Relaxed surfaces of As2Na2Th (P-3m1)

Miller indices refer to the conventional cell with roughly a = 4.4 Å, c = 7.5 Å. A slab's termination, or an adsorbate's site, needn't be the most stable one. Unless it was free, the lattice is the bulk crystal's, which may come from another functional.

A (0001) slab (4 As, 4 Na and 2 Th atoms), relaxed in r2SCAN:
10
Lattice="4.491 0 0 -2.2455 3.8893 0 0 0 28.8905" pbc="T T F"
Na 0 2.593 7.854
As 2.245 1.296 9.106
Th 0 0 10.671
As 0 2.593 12.235
Na 2.245 1.296 13.526
Na 0 2.593 15.365
As 2.245 1.296 16.656
Th 0 0 18.22
As 0 2.593 19.785
Na 2.245 1.296 21.037

A (01-11) slab (10 As, 10 Na and 5 Th atoms), relaxed in r2SCAN:
25
Lattice="4.491 0 0 -2.2455 8.4952 0 0 0 31.4435" pbc="T T F"
Na 2.241 4.828 7.62
As -0.005 6.56 8.383
Th 2.241 8.414 9.001
As 2.243 1.932 9.225
Na -0.003 3.751 9.727
Na 0.003 6.51 11.287
As 2.244 8.279 11.885
Th 2.245 1.83 12.239
As 0.001 3.776 12.696
Na 2.249 5.511 13.28
Na 2.245 8.335 14.75
As 2.245 1.582 15.27
Th 0 3.561 15.722
As 2.246 5.54 16.174
Na 0.001 7.283 16.694
Na 2.241 1.612 18.163
As -0.001 3.346 18.747
Th 2.246 5.292 19.205
As 0.002 7.339 19.558
Na -0.003 0.612 20.157
Na 0.003 3.371 21.717
As 2.248 5.19 22.218
Th 0.005 7.203 22.443
As 0.005 0.562 23.061
Na 2.25 2.294 23.824

A (01-12) slab (12 As, 12 Na and 6 Th atoms), relaxed in r2SCAN:
30
Lattice="4.491 0 0 0 10.842 0 0 0 29.6564" pbc="T T F"
Na 0 3.621 7.704
As 2.245 1.876 7.92
Na 0 7.107 8.202
As 2.245 8.864 8.339
Th 0 10.807 8.335
As 0 4.85 10.451
Na 2.245 6.707 10.477
Th 2.245 2.847 10.733
As 0 0.795 11.097
Na 2.245 9.795 11.109
As 2.245 7.605 13.273
Na 0 9.432 13.27
Th 0 5.604 13.439
As 2.245 3.586 13.667
Na 0 1.777 13.76
Na 2.245 1.333 15.896
As 0 10.366 15.989
Th 2.245 8.348 16.217
Na 2.245 4.52 16.387
As 0 6.347 16.383
Na 0 4.157 18.548
As 2.245 2.315 18.56
Th 0 0.263 18.923
Na 0 7.244 19.179
As 2.245 9.102 19.206
Th 2.245 3.145 21.322
As 0 5.088 21.318
Na 2.245 6.845 21.454
As 0 1.234 21.736
Na 2.245 10.331 21.952

A (01-13) slab (12 As, 12 Na and 6 Th atoms), relaxed in r2SCAN:
30
Lattice="4.491 0 0 -2.2455 13.8989 0 0 0 28.1692" pbc="T T F"
Na 0 3.664 7.818
As 2.246 1.898 8.31
Th 0 0.087 9.038
As 0 12.056 9.399
Na 2.246 10.343 9.644
Na 2.245 6.873 9.939
As 0 5.185 10.328
Th 2.245 3.291 10.941
As 0 1.342 11.633
Na 0 10.282 11.955
Na 0 13.427 11.956
As 2.246 8.477 12.364
Th 0 6.542 13.045
As 2.245 4.627 13.659
Na 0 2.843 14.05
Na 2.245 13.482 14.119
As 0 11.698 14.51
Th 2.245 9.783 15.124
As 0 7.848 15.805
Na 2.245 2.898 16.213
Na 2.245 6.043 16.214
As 0 1.084 16.536
Th 0 13.034 17.228
As 2.245 11.14 17.841
Na 0 9.452 18.23
Na 0 5.982 18.525
As 2.245 4.269 18.77
Th 0 2.339 19.131
As 2.245 0.528 19.86
Na 2.245 12.661 20.351
